Relaxed surfaces of Mn2GeMgAsLi (P4mm)

Miller indices refer to the conventional cell with roughly a = 4.1 Å, c = 6.5 Å. A slab's termination, or an adsorbate's site, needn't be the most stable one. Unless it was free, the lattice is the bulk crystal's, which may come from another functional.

A (001) slab (2 As, 2 Ge, 2 Li, 2 Mg and 4 Mn atoms), relaxed in r2SCAN with the first 4 atoms held:
12
Lattice="4.0009 0 0 0 4.0009 0 0 0 25.3149" pbc="T T F"
Ge 0 0 10.973
Mg 2 2 11.64
Li 0 0 13.675
As 2 2 14.319
Li 0 0 7.233
As 2 2 7.775
Mn 2 0 9.359
Mn 0 2 9.36
Mn 2 0 15.888
Mn 0 2 15.888
Ge 0 0 17.557
Mg 2 2 18.007
